Relaxed crystal structures

TmCr4Al8 (I4/mmm), relaxed in r2SCAN:
{"group": "I4/mmm", "cell": {"a": 8.976, "c": 5.179}, "sites": [["Tm", "2a", 0, 0, 0], ["Cr", "8f", 0.25, 0.25, 0.25], ["Al", "8i", 0.3479, 0, 0], ["Al", "8j", 0.2754, 0.5, 0]]}
